Relaxed point defects in LaInO3 (Pnma)

Each is one defect in a periodic cell, named by the atoms that it adds and removes. Nearby atoms may have rearranged, and its site needn't be the most stable one. Unless it was free, the lattice is the bulk crystal's, which may come from another functional.

One interstitial H atom (HIn8La8O24), relaxed in r2SCAN with the lattice free:
41
Lattice="-5.9712 0 -5.7259 -0.0168 -8.373 5.7432 -12.0096 -16.7461 11.5211" pbc="T T T"
O -4.775 -3.641 -1.703
O -1.738 -0.572 -1.101
O -6.294 -6.21 -0.694
In -5.942 -8.207 -0.035
La -8.66 -6.262 0.144
O -4.192 -4.72 1.148
O -7.172 -7.82 1.727
O -8.678 -10.458 2.195
La -5.652 -6.295 2.769
In -8.977 -8.359 2.883
In -2.975 -8.372 2.907
In -2.989 -4.183 2.866
La -6.356 -10.458 3.105
O -3.285 -6.276 3.566
O -4.791 -8.901 4.04
O -10.76 -12.004 4.064
O -7.777 -11.981 4.613
O -7.777 -8.935 4.613
O -12.298 -14.706 5.066
La -3.402 -10.458 5.639
In -11.947 -12.708 5.726
In -11.993 -16.739 5.798
In -6.005 -12.55 5.78
La -14.665 -14.654 5.904
O -5.741 -10.458 6.423
O -10.197 -16.195 6.908
O -10.179 -13.052 6.908
O -13.18 -16.215 7.532
O -7.192 -13.073 7.515
O -14.726 -18.831 7.974
La -11.656 -14.62 8.53
In -14.968 -20.916 8.685
La -12.321 -18.831 8.741
O -9.29 -14.64 9.327
O -10.776 -17.284 9.807
O -13.747 -20.343 10.421
La -9.315 -18.831 11.387
H -12.706 -18.831 11.66
O -11.863 -18.831 12.143
O -16.184 -24.61 12.669
O -13.194 -21.469 13.231
